Relaxed structures: P63/mcm Ti5Si3(10-10) on Imma Zn2SnO4(100) [spinel (110)]

3 cells of Ti5Si3(10-10) on 2 of Zn2SnO4(100), with [1-213] along [001]; the film is strained by −0.7% and −4.6% in the plane and +2.0% along its normal. The learned potential PET-MAD placed the film on the substrate, for up to three pairs of terminations. DFT then relaxed up to 6 Å on each side of the interface, with the rest of the substrate held and the rest of the film rigid, and the same atoms of each slab alone.

The interface (128 O, 36 Si, 32 Sn, 60 Ti and 64 Zn atoms), relaxed in r2SCAN+rVV10:
320
Lattice="0 8.6596 0 -12.4719 0 0 0 0 51.2" pbc="T T F"
O -6.434 6.796 6.849
O -0.198 6.796 6.849
O -11.803 1.798 7.042
O -5.567 1.798 7.042
Sn -12.334 8.655 7.482
Sn -6.098 8.655 7.482
Zn -11.736 5.498 7.637
Zn -5.5 5.498 7.637
O -7.718 8.602 8.64
O -1.482 8.602 8.64
Zn -10.824 1.905 8.724
Zn -4.588 1.905 8.724
O -10.816 8.512 8.744
O -4.58 8.512 8.744
O -10.956 4.312 8.766
O -4.72 4.312 8.766
O -7.754 4.628 8.833
O -1.518 4.628 8.833
Zn -7.844 6.718 8.933
Zn -1.608 6.718 8.933
Zn -7.787 1.179 10.142
Zn -1.551 1.179 10.142
O -9.438 2.311 10.076
O -3.202 2.311 10.076
Sn -9.338 4.346 10.129
Sn -3.102 4.346 10.129
O -12.353 2.265 10.196
O -6.117 2.265 10.196
Sn -6.271 4.283 10.247
Sn -0.035 4.283 10.247
O -6.296 6.345 10.278
O -0.06 6.345 10.278
O -9.282 6.373 10.279
O -3.046 6.373 10.279
Zn -10.916 7.447 10.306
Zn -4.68 7.447 10.306
O -10.888 4.298 11.578
O -7.83 4.304 11.62
O -4.652 4.298 11.578
O -1.594 4.304 11.62
Zn -10.901 2.182 11.71
Zn -4.665 2.182 11.71
O -10.909 0.047 11.843
O -4.673 0.047 11.843
Zn -7.792 6.451 11.757
Zn -1.556 6.451 11.757
O -7.799 8.648 11.812
O -1.563 8.648 11.812
Sn -9.354 0 13.21
Sn -6.236 0 13.21
Sn -3.118 0 13.21
Sn 0 0 13.21
O -12.366 2.038 13.21
O -9.46 2.038 13.21
O -6.13 2.038 13.21
O -3.224 2.038 13.21
Zn -7.795 3.108 13.21
Zn -1.559 3.108 13.21
Zn -10.913 5.552 13.21
Zn -4.677 5.552 13.21
O -9.248 6.622 13.21
O -6.341 6.622 13.21
O -3.013 6.622 13.21
O -0.106 6.622 13.21
O -10.913 0.006 14.61
O -4.677 0.006 14.61
O -7.795 8.654 14.61
O -1.559 8.654 14.61
Zn -10.913 2.165 14.706
Zn -4.677 2.165 14.706
Zn -7.795 6.495 14.706
Zn -1.559 6.495 14.706
O -10.913 4.324 14.803
O -7.795 4.335 14.803
O -4.677 4.324 14.803
O -1.559 4.335 14.803
Zn -7.795 1.222 16.203
Zn -1.559 1.222 16.203
O -12.366 2.292 16.203
O -9.46 2.292 16.203
O -6.13 2.292 16.203
O -3.224 2.292 16.203
Sn -9.354 4.33 16.203
Sn -6.236 4.33 16.203
Sn -3.118 4.33 16.203
Sn 0 4.33 16.203
O -9.248 6.368 16.203
O -6.341 6.368 16.203
O -3.013 6.368 16.203
O -0.106 6.368 16.203
Zn -10.913 7.438 16.203
Zn -4.677 7.438 16.203
O -10.913 4.324 17.602
O -7.795 4.335 17.602
O -4.677 4.324 17.602
O -1.559 4.335 17.602
Zn -10.913 2.165 17.699
Zn -4.677 2.165 17.699
Zn -7.795 6.495 17.699
Zn -1.559 6.495 17.699
O -10.913 0.006 17.796
O -4.677 0.006 17.796
O -7.795 8.654 17.796
O -1.559 8.654 17.796
Sn -9.354 0 19.195
Sn -6.236 0 19.195
Sn -3.118 0 19.195
Sn 0 0 19.195
O -12.366 2.038 19.195
O -9.46 2.038 19.195
O -6.13 2.038 19.195
O -3.224 2.038 19.195
Zn -7.795 3.108 19.195
Zn -1.559 3.108 19.195
Zn -10.913 5.552 19.195
Zn -4.677 5.552 19.195
O -9.248 6.622 19.195
O -6.341 6.622 19.195
O -3.013 6.622 19.195
O -0.106 6.622 19.195
O -10.913 0.006 20.594
O -4.677 0.006 20.594
O -7.795 8.654 20.594
O -1.559 8.654 20.594
Zn -10.913 2.165 20.691
Zn -4.677 2.165 20.691
Zn -7.795 6.495 20.691
Zn -1.559 6.495 20.691
O -10.913 4.324 20.788
O -7.795 4.335 20.788
O -4.677 4.324 20.788
O -1.559 4.335 20.788
Zn -7.795 1.222 22.187
Zn -1.559 1.222 22.187
O -12.366 2.292 22.187
O -9.46 2.292 22.187
O -6.13 2.292 22.187
O -3.224 2.292 22.187
Sn -9.354 4.33 22.187
Sn -6.236 4.33 22.187
Sn -3.118 4.33 22.187
Sn 0 4.33 22.187
O -9.248 6.368 22.187
O -6.341 6.368 22.187
O -3.013 6.368 22.187
O -0.106 6.368 22.187
Zn -10.913 7.438 22.187
Zn -4.677 7.438 22.187
O -10.913 4.324 23.586
O -7.795 4.335 23.586
O -4.677 4.324 23.586
O -1.559 4.335 23.586
Zn -10.913 2.165 23.683
Zn -4.677 2.165 23.683
Zn -7.795 6.495 23.683
Zn -1.559 6.495 23.683
O -10.913 0.006 23.78
O -4.677 0.006 23.78
O -7.795 8.654 23.78
O -1.559 8.654 23.78
Sn -9.354 0 25.179
Sn -6.236 0 25.179
Sn -3.118 0 25.179
Sn 0 0 25.179
O -12.366 2.038 25.179
O -9.46 2.038 25.179
O -6.13 2.038 25.179
O -3.224 2.038 25.179
Zn -7.795 3.108 25.179
Zn -1.559 3.108 25.179
Zn -10.913 5.552 25.179
Zn -4.677 5.552 25.179
O -9.248 6.622 25.179
O -6.341 6.622 25.179
O -3.013 6.622 25.179
O -0.106 6.622 25.179
O -4.678 0.037 26.54
O -10.919 0.086 26.586
Zn -10.84 2.196 26.618
Zn -4.669 2.196 26.648
Zn -7.792 6.431 26.607
O -7.81 8.64 26.551
O -1.554 8.645 26.596
O -4.68 4.309 26.748
Zn -1.596 6.481 26.674
O -10.969 4.237 26.811
O -7.84 4.303 26.79
O -1.556 4.321 26.804
O -9.275 6.356 28.047
Zn -7.842 1.209 28.143
O -6.227 2.279 28.092
O -6.313 6.342 28.137
Zn -4.715 7.493 28.104
O -3.196 2.289 28.193
Sn -9.375 4.341 28.215
Sn -6.232 4.306 28.166
Sn -3.167 4.335 28.23
Sn -0.03 4.357 28.191
O -3.077 6.362 28.152
O -0.036 6.413 28.176
Zn -10.85 7.533 28.195
O -9.583 2.311 28.294
Zn -1.749 0.991 28.373
O -0.199 2.373 28.834
Zn -7.773 6.718 29.412
Zn -4.787 2.03 29.521
O -4.736 4.071 29.527
O -7.795 4.454 29.54
O -4.773 0.14 29.559
O -10.924 4.504 29.614
O -1.576 4.581 29.568
Zn -1.416 6.628 29.598
O -7.755 8.636 29.6
Zn -11.011 1.861 29.722
O -10.706 8.629 29.796
O -1.938 8.411 29.854
Zn -1.05 3.014 30.766
O -9.172 6.537 30.939
Sn -3.67 7.873 30.936
Sn -9.094 0.076 31.052
Ti -10.946 5.727 31.17
Zn -7.7 4.217 31.441
O -0.231 5.971 31.702
O -10.578 2.168 31.83
O -4.229 2.85 32.117
Si -6.991 2.176 32.702
Si -10.305 3.697 32.717
Si -2.691 5.245 32.801
Si -6.424 5.973 32.755
Si -2.057 0.353 32.865
Ti -8.899 6.623 32.922
Ti -0.305 4.398 33.045
Si -11.018 8.007 32.976
Ti -4.504 1.236 33.085
Ti -2.426 2.782 33.066
Ti -6.721 8.417 33.085
Ti -12.172 1.59 33.164
Ti -4.954 4.054 33.423
Ti -0.765 6.986 33.366
Ti -9.322 1.277 33.533
Ti -4.082 7.097 33.462
Ti -8.004 4.088 33.958
Si -3.929 2.61 35.243
Si -0.922 2.84 35.167
Si -12.208 5.545 35.246
Si -8.176 8.32 35.2
Si -5.143 8.564 35.222
Ti -2.387 0.446 35.349
Ti -6.646 2.045 35.293
Ti -10.717 3.302 35.284
Ti -2.51 5.013 35.325
Si -9.357 5.746 35.292
Ti -6.553 6.23 35.327
Ti -10.879 7.953 35.408
Ti -12.36 1.317 36.922
Ti -9.17 1.269 36.912
Ti -5.052 4.144 36.906
Ti -0.879 7.039 36.939
Ti -4.053 7.073 36.935
Ti -8.223 4.204 36.975
Ti -4.539 1.283 37.397
Ti -2.449 2.725 37.389
Ti -0.391 4.165 37.394
Ti -10.79 5.619 37.418
Ti -8.701 7.066 37.439
Ti -6.629 8.501 37.394
Si -2.238 0.23 37.86
Si -6.85 2.339 37.86
Si -10.552 3.117 37.86
Si -2.693 5.226 37.86
Si -6.395 6.003 37.86
Si -11.008 8.113 37.86
Si -8.474 0.229 39.267
Si -0.616 2.339 39.267
Si -4.316 3.116 39.267
Si -8.93 5.226 39.267
Si -0.159 6.003 39.267
Si -4.773 8.113 39.267
Ti -10.78 1.285 39.682
Ti -8.702 2.727 39.673
Ti -6.623 4.171 39.682
Ti -4.545 5.614 39.673
Ti -2.466 7.058 39.682
Ti -0.387 8.501 39.673
Ti -6.134 1.308 40.173
Ti -2.954 1.262 40.174
Ti -11.269 4.148 40.174
Ti -1.977 4.194 40.173
Ti -7.112 7.035 40.174
Ti -10.291 7.081 40.173
Ti -8.624 0.42 41.8
Ti -0.466 2.148 41.798
Si -10.165 2.606 41.846
Si -7.238 2.849 41.848
Ti -4.466 3.307 41.8
Ti -8.78 5.034 41.798
Si -6.008 5.492 41.846
Si -3.08 5.736 41.848
Ti -0.309 6.193 41.8
Ti -4.623 7.921 41.798
Si -1.851 8.379 41.846
Si -11.395 8.623 41.848
Ti -6.14 1.324 43.549
Ti -2.943 1.253 43.543
Ti -11.258 4.14 43.543
Ti -1.982 4.21 43.549
Ti -7.1 7.027 43.543
Ti -10.297 7.097 43.549
Ti -10.773 1.284 44.023
Ti -8.703 2.732 44.015
Ti -6.616 4.171 44.023
Ti -4.545 5.618 44.015
Ti -2.459 7.057 44.023
Ti -0.388 8.505 44.015
Si -8.482 0.249 44.398
Si -0.59 2.331 44.396
Si -4.325 3.136 44.398
Si -8.904 5.218 44.396
Si -0.168 6.023 44.398
Si -4.747 8.104 44.396

The strained slab of P63/mcm Ti5Si3(10-10) alone (36 Si and 60 Ti atoms), relaxed in r2SCAN+rVV10:
96
Lattice="0 8.6596 0 -12.4719 0 0 0 0 25.6" pbc="T T F"
Si -2.249 0.259 6.926
Si -6.838 2.362 6.925
Si -10.563 3.145 6.926
Si -2.68 5.249 6.925
Si -6.406 6.031 6.926
Si -10.995 8.135 6.925
Ti -4.544 1.309 7.339
Ti -0.387 4.196 7.339
Ti -8.701 7.082 7.34
Ti -2.464 2.754 7.361
Ti -10.779 5.641 7.362
Ti -6.622 8.527 7.361
Ti -12.38 1.336 7.83
Ti -9.178 1.283 7.831
Ti -8.223 4.223 7.829
Ti -5.02 4.169 7.83
Ti -4.066 7.109 7.829
Ti -0.863 7.056 7.83
Ti -2.399 0.458 9.54
Ti -6.686 2.16 9.539
Si -3.937 2.632 9.499
Si -0.991 2.871 9.499
Ti -10.714 3.344 9.54
Ti -2.529 5.046 9.539
Si -12.252 5.519 9.499
Si -9.306 5.758 9.499
Ti -6.556 6.231 9.54
Ti -10.843 7.932 9.539
Si -8.094 8.405 9.499
Si -5.149 8.644 9.499
Ti -12.37 1.334 11.184
Ti -9.187 1.283 11.185
Ti -8.213 4.22 11.184
Ti -5.029 4.169 11.185
Ti -4.056 7.107 11.184
Ti -0.872 7.056 11.185
Ti -4.542 1.308 11.66
Ti -2.464 2.751 11.661
Ti -0.385 4.195 11.66
Ti -10.779 5.638 11.661
Ti -8.7 7.081 11.66
Ti -6.621 8.524 11.661
Si -2.236 0.254 12.1
Si -6.848 2.363 12.099
Si -10.551 3.14 12.1
Si -2.691 5.249 12.099
Si -6.393 6.027 12.1
Si -11.006 8.136 12.099
Si -8.472 0.253 13.507
Si -0.614 2.363 13.507
Si -4.315 3.139 13.507
Si -8.929 5.249 13.507
Si -0.158 6.026 13.507
Si -4.771 8.136 13.507
Ti -10.779 1.308 13.921
Ti -8.7 2.751 13.913
Ti -6.621 4.194 13.921
Ti -4.543 5.637 13.913
Ti -2.464 7.081 13.921
Ti -0.386 8.524 13.913
Ti -6.132 1.331 14.413
Ti -2.953 1.285 14.414
Ti -11.267 4.171 14.414
Ti -1.975 4.217 14.413
Ti -10.29 7.104 14.413
Ti -7.11 7.058 14.414
Ti -8.622 0.444 16.039
Ti -0.464 2.171 16.038
Ti -4.465 3.33 16.039
Ti -8.779 5.058 16.038
Ti -0.307 6.217 16.039
Ti -4.621 7.944 16.038
Si -10.164 2.629 16.086
Si -7.236 2.873 16.087
Si -6.006 5.516 16.086
Si -3.079 5.759 16.087
Si -1.849 8.402 16.086
Si -11.393 8.646 16.087
Ti -6.138 1.347 17.788
Ti -2.941 1.277 17.782
Ti -11.256 4.163 17.782
Ti -1.981 4.234 17.788
Ti -7.099 7.05 17.782
Ti -10.295 7.12 17.788
Ti -10.771 1.308 18.262
Ti -8.701 2.755 18.254
Ti -6.614 4.194 18.262
Ti -4.544 5.642 18.254
Ti -2.457 7.081 18.262
Ti -0.386 8.528 18.254
Si -8.481 0.273 18.638
Si -0.588 2.354 18.636
Si -4.323 3.159 18.638
Si -8.903 5.241 18.636
Si -0.166 6.046 18.638
Si -4.745 8.128 18.636
